Relaxed crystal structures

Sn3GeO5 (P21), relaxed in HSE06:
{"group": "P2_1", "cell": {"a": 5.43, "b": 10.123, "c": 5.523, "beta": 93.23}, "sites": [["Sn", "2a", -0.0058, 0, 0.004], ["Sn", "2a", 0.0679, 0.7438, 0.5059], ["Sn", "2a", 0.4688, 0.2419, 0.0625], ["Ge", "2a", 0.4481, 0.022, 0.5634], ["O", "2a", 0.1744, 0.6655, 0.8543], ["O", "2a", 0.248, 0.5754, 0.3581], ["O", "2a", 0.2757, 0.0851, 0.8013], ["O", "2a", 0.3211, 0.0906, 0.2911], ["O", "2a", 0.4215, 0.8491, 0.5611]]}
